Relaxed structures from a DFT study of anatase TiO2 with 1 Ga for Ti and 1 Cl for O in 8 formula units; lowest arrangement found, stress-free

They can include metastable forms, forms that only their symmetry keeps from distorting, and reference structures, such as a clean host or a free molecule. Many lattices were held, and may come from another functional. Learned potentials proposed many of the starting structures, and made any amorphous part.

A crystal, started in the anatase structure (1 Cl, 1 Ga, 15 O and 7 Ti atoms), loosely relaxed in PBEsol with the lattice free:
24
Lattice="3.8822 3.7531 -0.029 3.8965 -3.7675 0.0053 0.0285 0.0429 -9.6111" pbc="T T T"
O 4.101 1.912 -9.277
O 3.79 -1.834 -9.249
O 0.336 0.044 -7.696
O 3.629 0.114 -7.688
Ga 3.75 -1.902 -7.25
Ti 4.16 1.868 -7.32
Cl 5.865 -1.177 -7.039
O 5.876 1.725 -6.735
O 3.914 1.83 -5.274
O 3.971 -1.954 -5.19
Ti 5.692 1.817 -4.764
Ti 5.705 -1.927 -4.674
O 2.012 -0.042 -4.378
O 5.877 -0.019 -4.315
O 5.787 -1.91 -2.781
O 5.772 1.858 -2.763
Ti 2.026 -0.033 -2.361
Ti 5.923 -0.011 -2.325
O 3.886 -0.034 -2.003
O 3.881 3.747 -2.029
O 1.959 0.114 -0.456
O 5.855 -0.106 -0.399
Ti 3.877 -0.028 -0.054
Ti 0.053 0.013 -0.023

A crystal, started in the anatase structure (1 Cl, 1 Ga, 15 O and 7 Ti atoms), loosely relaxed in PBEsol with the lattice free:
24
Lattice="3.8225 3.7367 -0.0353 3.8442 -3.7594 0.0436 -0.0097 0.0981 -9.9016" pbc="T T T"
O 3.677 -1.75 -9.624
O 4.09 1.984 -9.571
O 0.096 0.101 -7.999
O 3.454 0.241 -8.03
Ga 3.477 -1.783 -7.762
Ti 3.959 1.959 -7.476
Cl 5.513 -1.179 -7.091
O 5.727 1.854 -6.878
O 3.672 1.832 -5.549
O 3.843 -1.987 -5.037
Ti 2.103 -1.93 -4.832
Ti 1.938 1.826 -4.785
O 1.894 -0.049 -4.45
O 5.668 -0.02 -4.38
O 2.027 1.861 -2.895
O 1.96 -1.879 -2.795
Ti 1.914 -0.021 -2.433
Ti 5.764 0.003 -2.406
O 0.024 0.007 -2.063
O 3.863 -0.019 -2.044
O 1.932 0.177 -0.516
O 5.777 -0.138 -0.443
Ti 0.051 -0.029 -0.084
Ti 3.847 0.041 -0.107

A crystal, started in the anatase structure (1 Cl, 1 Ga, 15 O and 7 Ti atoms), loosely relaxed in PBEsol with the lattice free:
24
Lattice="3.6876 4.2233 0.0189 3.7058 -4.241 -0.0243 0.0067 -0.051 -9.39" pbc="T T T"
Ti 3.679 -0.177 -9.374
O 3.695 1.93 -8.998
O 3.71 -1.907 -8.905
O 3.592 -0.003 -7.38
Cl 0.232 -0.006 -7.244
Ti 3.689 -1.809 -7.023
Ga 3.674 1.812 -6.917
O 5.547 -1.976 -6.594
O 5.566 1.991 -6.554
O 3.72 -1.984 -4.995
O 3.674 1.967 -4.919
Ti 1.854 -2.007 -4.597
Ti 5.565 -1.792 -4.608
O 1.782 -0.2 -4.262
O 5.622 0.002 -4.231
O 1.768 1.97 -2.748
O 1.949 -2.2 -2.644
Ti 1.853 0.19 -2.459
Ti 5.555 0.274 -2.338
O 3.71 0.004 -1.985
O 3.682 3.955 -2.029
O 1.809 -0.011 -0.42
O 5.605 0.011 -0.354
Ti 3.698 3.671 -0.144

A crystal, started in the anatase structure (1 Cl, 1 Ga, 15 O and 7 Ti atoms), relaxed in PBEsol with the lattice free:
24
Lattice="3.6758 4.2859 -0.0089 3.6932 -4.3018 0.0171 -0.0103 0.0345 -9.3605" pbc="T T T"
Ti 3.687 -0.355 -9.28
Ti 3.659 4.143 -9.291
O 3.714 2.367 -9.005
O 3.664 -2.133 -8.933
O 3.77 0.177 -7.496
O 7.253 0.068 -7.366
Ti 3.698 1.962 -7.171
Ti 3.655 -2.458 -7.036
O 1.853 -1.88 -6.798
O 1.825 2.08 -6.686
O 3.712 2.216 -5.167
O 3.642 -2.134 -5.086
Ga 1.843 -1.52 -4.879
Ti 5.557 -2.095 -4.71
O 5.521 -0.325 -4.194
O 1.862 0.238 -4.205
O 1.96 2.137 -2.56
Cl 5.343 2.134 -2.626
Ti 5.559 -0.301 -2.386
Ti 1.885 0.345 -2.279
O 3.705 -4.215 -1.913
O 3.689 -0.155 -1.942
O 5.517 -0.096 -0.325
O 1.874 0.092 -0.303

A crystal, started in the anatase structure (1 Cl, 1 Ga, 15 O and 7 Ti atoms), relaxed in r2SCAN+rVV10 with the lattice free:
24
Lattice="3.6811 4.2609 -0.0014 3.6962 -4.2747 0.009 -0.0096 0.0172 -9.3281" pbc="T T T"
Ti 3.693 -0.365 -9.252
Ti 3.664 4.094 -9.247
O 3.723 2.305 -8.97
O 3.659 -2.145 -8.921
O 3.782 0.117 -7.441
O 7.26 0.049 -7.335
Ti 3.709 1.908 -7.131
Ti 3.655 -2.446 -7.013
O 1.852 -1.885 -6.782
O 1.831 2.05 -6.666
O 3.64 -2.121 -5.061
O 3.726 2.185 -5.133
Ga 1.844 -1.519 -4.869
Ti 5.566 -2.073 -4.708
O 5.534 -0.296 -4.204
O 1.86 0.233 -4.202
O 1.975 2.137 -2.56
Cl 5.328 2.131 -2.589
Ti 5.568 -0.276 -2.39
Ti 1.887 0.348 -2.272
O 3.707 -4.169 -1.918
O 3.692 -0.16 -1.944
O 5.526 -0.107 -0.323
O 1.875 0.097 -0.295

A crystal, started in the anatase structure (1 Cl, 1 Ga, 15 O and 7 Ti atoms), relaxed in LDA with the lattice free:
24
Lattice="3.6643 4.1397 0.005 3.6775 -4.1515 0.0074 -0.0158 0.0076 -9.3189" pbc="T T T"
Ti 3.675 -0.324 -9.237
Ti 3.643 3.99 -9.232
O 3.69 2.18 -8.968
O 3.648 -2.111 -8.924
O 3.739 0.054 -7.411
O 7.243 0.017 -7.334
Ti 3.675 1.864 -7.123
Ti 3.646 -2.341 -7.019
O 1.833 -1.878 -6.774
O 1.82 1.988 -6.648
O 3.624 -2.047 -5.072
O 3.692 2.14 -5.144
Ga 1.826 -1.507 -4.873
Ti 5.533 -2.006 -4.697
O 5.497 -0.248 -4.173
O 1.845 0.224 -4.186
O 2.028 2.072 -2.567
Cl 5.205 2.078 -2.599
Ti 5.559 -0.258 -2.361
Ti 1.894 0.306 -2.257
O 3.687 -3.998 -1.9
O 3.678 -0.195 -1.926
O 5.504 -0.082 -0.319
O 1.865 0.07 -0.302
